Relaxed point defects in Cs5ReCu2In2Se10 (C2/c)

Each is one defect in a periodic cell, named by the atoms that it adds and removes. Nearby atoms may have rearranged, and its site needn't be the most stable one. Unless it was free, the lattice is the bulk crystal's, which may come from another functional.

One Cu vacancy (Cs20Cu7In8Re4Se40, net moment 1 μB), relaxed in r2SCAN+rVV10:
79
Lattice="11.5331 0 -0.059 23.0662 12.5078 -0.1179 -12.637 0 18.3847" pbc="T T T"
Se 8.275 1.925 0.343
Se 13.613 7.549 0.714
Cs 21.69 8.17 0.684
In 10.149 0.254 0.904
Cs 4.644 1.825 0.89
In 15.804 6.263 0.947
Se 12.493 1.46 1.12
Se 18.045 7.63 1.107
Cs 24.953 10.667 2.449
Se 11.345 4.803 2.626
Se 28.703 10.98 2.619
Cu 13.305 6.143 2.745
Se 21.159 11.178 2.732
Cs 7.585 4.438 2.753
Se 15.363 4.756 2.961
Se 20.847 7.484 4.28
Se 3.645 1.208 4.399
Re 28.556 12.319 4.442
Re 11.181 6.131 4.505
Se 7.387 1.035 4.581
Cs -0.21 1.49 4.561
Cs 16.924 7.785 4.551
Se 13.034 7.489 4.684
Se 24.388 10.929 6.003
Se 7.012 4.748 6.178
Cu 26.444 12.364 6.219
Cu 9.066 6.155 6.298
Cs 20.599 10.614 6.312
Se 11.011 4.794 6.375
Se 16.872 11.025 6.414
Cs 14.778 4.353 6.509
Se -1.354 1.323 7.946
Se 15.889 7.629 7.981
In 23.93 12.439 8.015
Cs 6.517 1.791 8.245
In 6.587 6.263 8.192
Se 8.78 7.558 8.331
Cs 12.244 8.053 8.268
Se 3.04 1.246 8.359
Cs 9.678 4.371 9.873
Se 13.135 4.943 9.933
Cs 15.475 10.646 9.938
Se 18.934 11.175 9.868
In 21.141 12.436 9.987
In 15.332 6.225 10.135
Se 23.36 11.057 10.192
Se 6.023 4.84 10.343
Cs 1.43 1.818 11.727
Se 10.889 7.711 11.829
Cs 7.116 8.13 11.779
Se 5.195 1.444 11.855
Cu -4.393 0.085 12.006
Cu 12.824 6.341 11.957
Se -2.327 1.485 12.093
Se 14.89 7.72 12.176
Se 8.766 5.058 13.429
Se 14.699 11.278 13.514
Cs 22.328 11.009 13.64
Re 10.662 6.362 13.684
Re -6.506 0.125 13.795
Cs 4.912 4.713 13.769
Se 0.953 4.968 13.929
Se 18.426 11.28 13.861
Se 0.859 1.547 15.285
Cu 8.496 6.349 15.408
Se 6.521 7.756 15.415
Cs -2.859 1.878 15.477
Cu -8.635 0.138 15.558
Se 10.47 7.664 15.582
Se -6.662 1.461 15.669
Cs 14.23 8.159 15.696
Se 9.661 11.252 17.1
Se 3.733 4.853 17.162
In -11.159 0.072 17.397
Se 8.117 4.837 17.427
In 5.945 6.199 17.37
Cs 0.128 4.407 17.507
Se 14.092 11.261 17.461
Cs 17.59 10.816 17.586
